Relaxed surfaces of Zn2AuGaTe4 (I-42m)

Miller indices refer to the conventional cell with roughly a = 6.1 Å, c = 12.2 Å. A slab's termination, or an adsorbate's site, needn't be the most stable one. Unless it was free, the lattice is the bulk crystal's, which may come from another functional.

A (101) slab with O added as an adsorbate (4 Au, 4 Ga, 1 O, 16 Te and 8 Zn atoms), relaxed in r2SCAN with the first 23 atoms held:
33
Lattice="6.1933 0 0 0 13.6858 0 0 0 25.3057" pbc="T T F"
Te 4.696 4.946 6.471
Te 1.812 11.419 6.46
Au 0.026 13.193 6.889
Zn 3.343 3.333 7.796
Te 1.615 7.446 7.833
Zn 0.393 9.714 7.861
Te 4.358 0.816 8.064
Ga 6.068 5.596 8.534
Ga 3.021 12.273 8.643
Te 1.274 3.412 9.277
Te 4.565 10.238 9.381
Zn 6.104 1.242 10.043
Zn 3.032 8.093 9.951
Te 4.685 6.192 10.711
Te 1.501 12.935 10.705
Au 3.052 4.089 11.188
Au 6.149 10.834 11.618
Te 4.597 1.988 12.1
Te 1.588 8.732 12.095
Zn 3.007 13.681 12.763
Zn 6.129 6.83 12.855
Te 1.468 4.685 13.425
Te 4.37 11.511 13.528
O 1.486 13.32 13.965
Zn 0.701 11.494 14.138
Ga 6.017 2.763 14.238
Ga 3.037 9.33 14.268
Zn 3.422 5.327 14.966
Te 4.76 7.506 14.984
Te 0.797 0.665 15.498
Au 2.868 2.026 16.077
Te 1.492 10.131 16.111
Te 4.814 3.674 16.424

A (101) slab with O added as an adsorbate (4 Au, 4 Ga, 1 O, 16 Te and 8 Zn atoms), relaxed in r2SCAN with the first 23 atoms held:
33
Lattice="6.1933 0 0 0 13.6858 0 0 0 25.3057" pbc="T T F"
Te 4.696 4.946 6.471
Te 1.812 11.419 6.46
Au 0.026 13.193 6.889
Zn 3.343 3.333 7.796
Te 1.615 7.446 7.833
Zn 0.393 9.714 7.861
Te 4.358 0.816 8.064
Ga 6.068 5.596 8.534
Ga 3.021 12.273 8.643
Te 1.274 3.412 9.277
Te 4.565 10.238 9.381
Zn 6.104 1.242 10.043
Zn 3.032 8.093 9.951
Te 4.685 6.192 10.711
Te 1.501 12.935 10.705
Au 3.052 4.089 11.188
Au 6.149 10.834 11.618
Te 4.597 1.988 12.1
Te 1.588 8.732 12.095
Zn 3.007 13.681 12.763
Zn 6.129 6.83 12.855
Te 1.468 4.685 13.425
Te 4.37 11.511 13.528
Ga 0.05 2.518 14.128
Ga 2.774 9.569 14.298
Te 1.275 0.307 14.758
Zn 3.44 4.908 14.986
O 4.381 8.789 14.978
Te 5.058 6.924 15.246
Zn 5.673 10.252 15.307
Au 3.116 1.775 15.772
Te 5.049 3.365 16.349
Te 1.579 9.91 16.522

A (101) slab with O added as an adsorbate (4 Au, 4 Ga, 1 O, 16 Te and 8 Zn atoms), relaxed in r2SCAN with the first 23 atoms held:
33
Lattice="6.1933 0 0 0 13.6858 0 0 0 25.3057" pbc="T T F"
Te 4.696 4.946 6.471
Te 1.812 11.419 6.46
Au 0.026 13.193 6.889
Zn 3.343 3.333 7.796
Te 1.615 7.446 7.833
Zn 0.393 9.714 7.861
Te 4.358 0.816 8.064
Ga 6.068 5.596 8.534
Ga 3.021 12.273 8.643
Te 1.274 3.412 9.277
Te 4.565 10.238 9.381
Zn 6.104 1.242 10.043
Zn 3.032 8.093 9.951
Te 4.685 6.192 10.711
Te 1.501 12.935 10.705
Au 3.052 4.089 11.188
Au 6.149 10.834 11.618
Te 4.597 1.988 12.1
Te 1.588 8.732 12.095
Zn 3.007 13.681 12.763
Zn 6.129 6.83 12.855
Te 1.468 4.685 13.425
Te 4.37 11.511 13.528
Ga 5.924 2.83 14.275
Ga 2.988 9.297 14.262
O 0.079 1.172 14.962
Zn 3.36 5.34 15.013
Te 4.741 7.497 14.962
Zn 0.227 11.305 15.043
Te 1.608 13.681 14.983
Au 3.268 1.624 16.036
Te 1.596 9.702 16.365
Te 4.716 3.699 16.469

A (101) slab with O added as an adsorbate (4 Au, 4 Ga, 1 O, 16 Te and 8 Zn atoms), relaxed in r2SCAN with the first 23 atoms held:
33
Lattice="6.1933 0 0 0 13.6858 0 0 0 25.3057" pbc="T T F"
Te 4.696 4.946 6.471
Te 1.812 11.419 6.46
Au 0.026 13.193 6.889
Zn 3.343 3.333 7.796
Te 1.615 7.446 7.833
Zn 0.393 9.714 7.861
Te 4.358 0.816 8.064
Ga 6.068 5.596 8.534
Ga 3.021 12.273 8.643
Te 1.274 3.412 9.277
Te 4.565 10.238 9.381
Zn 6.104 1.242 10.043
Zn 3.032 8.093 9.951
Te 4.685 6.192 10.711
Te 1.501 12.935 10.705
Au 3.052 4.089 11.188
Au 6.149 10.834 11.618
Te 4.597 1.988 12.1
Te 1.588 8.732 12.095
Zn 3.007 13.681 12.763
Zn 6.129 6.83 12.855
Te 1.468 4.685 13.425
Te 4.37 11.511 13.528
Ga 6.153 2.618 14.183
Ga 2.987 9.319 14.282
Te 1.363 0.432 14.785
Zn 3.516 5.195 14.928
Te 4.736 7.474 14.957
O 4.902 12.104 15.282
Zn 0.437 11.624 15.722
Au 3.201 1.813 15.889
Te 4.993 3.564 16.356
Te 1.909 9.847 16.542

A (101) slab with O added as an adsorbate (4 Au, 4 Ga, 1 O, 16 Te and 8 Zn atoms), relaxed in r2SCAN with the first 23 atoms held:
33
Lattice="6.1933 0 0 0 13.6858 0 0 0 25.3057" pbc="T T F"
Te 4.696 4.946 6.471
Te 1.812 11.419 6.46
Au 0.026 13.193 6.889
Zn 3.343 3.333 7.796
Te 1.615 7.446 7.833
Zn 0.393 9.714 7.861
Te 4.358 0.816 8.064
Ga 6.068 5.596 8.534
Ga 3.021 12.273 8.643
Te 1.274 3.412 9.277
Te 4.565 10.238 9.381
Zn 6.104 1.242 10.043
Zn 3.032 8.093 9.951
Te 4.685 6.192 10.711
Te 1.501 12.935 10.705
Au 3.052 4.089 11.188
Au 6.149 10.834 11.618
Te 4.597 1.988 12.1
Te 1.588 8.732 12.095
Zn 3.007 13.681 12.763
Zn 6.129 6.83 12.855
Te 1.468 4.685 13.425
Te 4.37 11.511 13.528
Ga 6.096 2.704 14.132
Ga 3.125 8.875 14.273
O 3.41 7.044 14.687
Zn 0.384 11.663 14.717
Te 1.304 0.495 14.772
Zn 3.334 5.235 15.074
Te 5.448 7.932 15.283
Au 3.152 1.853 15.934
Te 1.453 9.792 16.079
Te 4.927 3.657 16.338

A (101) slab with S added as an adsorbate (4 Au, 4 Ga, 1 S, 16 Te and 8 Zn atoms), relaxed in r2SCAN with the first 23 atoms held:
33
Lattice="6.1933 0 0 0 13.6858 0 0 0 25.3057" pbc="T T F"
Te 4.696 4.946 6.471
Te 1.812 11.419 6.46
Au 0.026 13.193 6.889
Zn 3.343 3.333 7.796
Te 1.615 7.446 7.833
Zn 0.393 9.714 7.861
Te 4.358 0.816 8.064
Ga 6.068 5.596 8.534
Ga 3.021 12.273 8.643
Te 1.274 3.412 9.277
Te 4.565 10.238 9.381
Zn 6.104 1.242 10.043
Zn 3.032 8.093 9.951
Te 4.685 6.192 10.711
Te 1.501 12.935 10.705
Au 3.052 4.089 11.188
Au 6.149 10.834 11.618
Te 4.597 1.988 12.1
Te 1.588 8.732 12.095
Zn 3.007 13.681 12.763
Zn 6.129 6.83 12.855
Te 1.468 4.685 13.425
Te 4.37 11.511 13.528
Ga 6.127 2.639 14.172
Ga 2.999 9.406 14.259
Te 1.324 0.543 14.798
Zn 3.454 5.062 15.025
Te 4.642 7.418 15
Zn 5.772 12.33 15.578
Te 4.713 3.169 16.31
Au 3.775 0.682 16.384
Te 1.93 10.657 16.46
S 3.855 12.136 17.147

A (101) slab with S added as an adsorbate (4 Au, 4 Ga, 1 S, 16 Te and 8 Zn atoms), relaxed in r2SCAN with the first 23 atoms held:
33
Lattice="6.1933 0 0 0 13.6858 0 0 0 25.3057" pbc="T T F"
Te 4.696 4.946 6.471
Te 1.812 11.419 6.46
Au 0.026 13.193 6.889
Zn 3.343 3.333 7.796
Te 1.615 7.446 7.833
Zn 0.393 9.714 7.861
Te 4.358 0.816 8.064
Ga 6.068 5.596 8.534
Ga 3.021 12.273 8.643
Te 1.274 3.412 9.277
Te 4.565 10.238 9.381
Zn 6.104 1.242 10.043
Zn 3.032 8.093 9.951
Te 4.685 6.192 10.711
Te 1.501 12.935 10.705
Au 3.052 4.089 11.188
Au 6.149 10.834 11.618
Te 4.597 1.988 12.1
Te 1.588 8.732 12.095
Zn 3.007 13.681 12.763
Zn 6.129 6.83 12.855
Te 1.468 4.685 13.425
Te 4.37 11.511 13.528
Ga 6.184 2.569 14.181
Ga 2.988 9.378 14.15
Te 1.227 0.329 14.764
Zn 3.503 5.2 14.945
Te 4.704 7.544 14.969
Au 3.077 1.764 15.809
Zn 5.316 11.145 15.949
Te 4.907 3.495 16.308
Te 1.645 9.931 16.414
S 3.521 11.159 17.377

A (101) slab with S added as an adsorbate (4 Au, 4 Ga, 1 S, 16 Te and 8 Zn atoms), relaxed in r2SCAN with the first 23 atoms held:
33
Lattice="6.1933 0 0 0 13.6858 0 0 0 25.3057" pbc="T T F"
Te 4.696 4.946 6.471
Te 1.812 11.419 6.46
Au 0.026 13.193 6.889
Zn 3.343 3.333 7.796
Te 1.615 7.446 7.833
Zn 0.393 9.714 7.861
Te 4.358 0.816 8.064
Ga 6.068 5.596 8.534
Ga 3.021 12.273 8.643
Te 1.274 3.412 9.277
Te 4.565 10.238 9.381
Zn 6.104 1.242 10.043
Zn 3.032 8.093 9.951
Te 4.685 6.192 10.711
Te 1.501 12.935 10.705
Au 3.052 4.089 11.188
Au 6.149 10.834 11.618
Te 4.597 1.988 12.1
Te 1.588 8.732 12.095
Zn 3.007 13.681 12.763
Zn 6.129 6.83 12.855
Te 1.468 4.685 13.425
Te 4.37 11.511 13.528
Ga 6.143 2.611 14.116
Ga 2.966 9.335 14.28
Te 1.268 0.412 14.756
Te 4.691 7.501 14.964
Zn 0.224 11.582 15.027
Zn 3.356 5.28 15.167
S 5.476 4.076 15.749
Te 1.608 10 16.344
Au 2.526 1.954 16.374
Te 3.672 3.921 17.489

A (101) slab with S added as an adsorbate (4 Au, 4 Ga, 1 S, 16 Te and 8 Zn atoms), relaxed in r2SCAN with the first 23 atoms held:
33
Lattice="6.1933 0 0 0 13.6858 0 0 0 25.3057" pbc="T T F"
Te 4.696 4.946 6.471
Te 1.812 11.419 6.46
Au 0.026 13.193 6.889
Zn 3.343 3.333 7.796
Te 1.615 7.446 7.833
Zn 0.393 9.714 7.861
Te 4.358 0.816 8.064
Ga 6.068 5.596 8.534
Ga 3.021 12.273 8.643
Te 1.274 3.412 9.277
Te 4.565 10.238 9.381
Zn 6.104 1.242 10.043
Zn 3.032 8.093 9.951
Te 4.685 6.192 10.711
Te 1.501 12.935 10.705
Au 3.052 4.089 11.188
Au 6.149 10.834 11.618
Te 4.597 1.988 12.1
Te 1.588 8.732 12.095
Zn 3.007 13.681 12.763
Zn 6.129 6.83 12.855
Te 1.468 4.685 13.425
Te 4.37 11.511 13.528
Ga 6.133 2.624 14.159
Ga 2.945 9.357 14.28
Te 1.263 0.415 14.714
Zn 3.455 5.236 14.97
Te 4.699 7.502 14.961
Zn 0.235 11.628 15.022
Te 1.57 9.989 16.34
Te 5.242 3.817 16.352
Au 2.902 1.253 16.46
S 4.438 2.146 17.866

A (101) slab with S added as an adsorbate (4 Au, 4 Ga, 1 S, 16 Te and 8 Zn atoms), relaxed in r2SCAN with the first 23 atoms held:
33
Lattice="6.1933 0 0 0 13.6858 0 0 0 25.3057" pbc="T T F"
Te 4.696 4.946 6.471
Te 1.812 11.419 6.46
Au 0.026 13.193 6.889
Zn 3.343 3.333 7.796
Te 1.615 7.446 7.833
Zn 0.393 9.714 7.861
Te 4.358 0.816 8.064
Ga 6.068 5.596 8.534
Ga 3.021 12.273 8.643
Te 1.274 3.412 9.277
Te 4.565 10.238 9.381
Zn 6.104 1.242 10.043
Zn 3.032 8.093 9.951
Te 4.685 6.192 10.711
Te 1.501 12.935 10.705
Au 3.052 4.089 11.188
Au 6.149 10.834 11.618
Te 4.597 1.988 12.1
Te 1.588 8.732 12.095
Zn 3.007 13.681 12.763
Zn 6.129 6.83 12.855
Te 1.468 4.685 13.425
Te 4.37 11.511 13.528
Ga 6.136 2.672 14.157
Ga 2.968 9.313 14.311
Te 1.445 0.518 14.808
Te 4.572 7.358 15.028
Zn 0.259 11.691 15.007
Zn 2.855 5.4 15.505
Te 1.534 9.998 16.318
Au 2.236 2.441 16.405
Te 5.251 3.597 16.53
S 1.445 4.473 17.228

A (101) slab (4 Au, 4 Ga, 16 Te and 8 Zn atoms), relaxed in r2SCAN with the first 23 atoms held:
32
Lattice="6.1933 0 0 0 13.6858 0 0 0 25.3057" pbc="T T F"
Te 4.696 4.946 6.471
Te 1.812 11.419 6.46
Au 0.026 13.193 6.889
Zn 3.343 3.333 7.796
Te 1.615 7.446 7.833
Zn 0.393 9.714 7.861
Te 4.358 0.816 8.064
Ga 6.068 5.596 8.534
Ga 3.021 12.273 8.643
Te 1.274 3.412 9.277
Te 4.565 10.238 9.381
Zn 6.104 1.242 10.043
Zn 3.032 8.093 9.951
Te 4.685 6.192 10.711
Te 1.501 12.935 10.705
Au 3.052 4.089 11.188
Au 6.149 10.834 11.618
Te 4.597 1.988 12.1
Te 1.588 8.732 12.095
Zn 3.007 13.681 12.763
Zn 6.129 6.83 12.855
Te 1.468 4.685 13.425
Te 4.37 11.511 13.528
Ga 6.116 2.653 14.163
Ga 2.971 9.327 14.273
Te 1.263 0.426 14.742
Zn 3.488 5.211 14.948
Te 4.711 7.477 14.973
Zn 0.247 11.593 15.007
Au 3.123 1.734 15.919
Te 4.909 3.507 16.35
Te 1.6 9.982 16.335
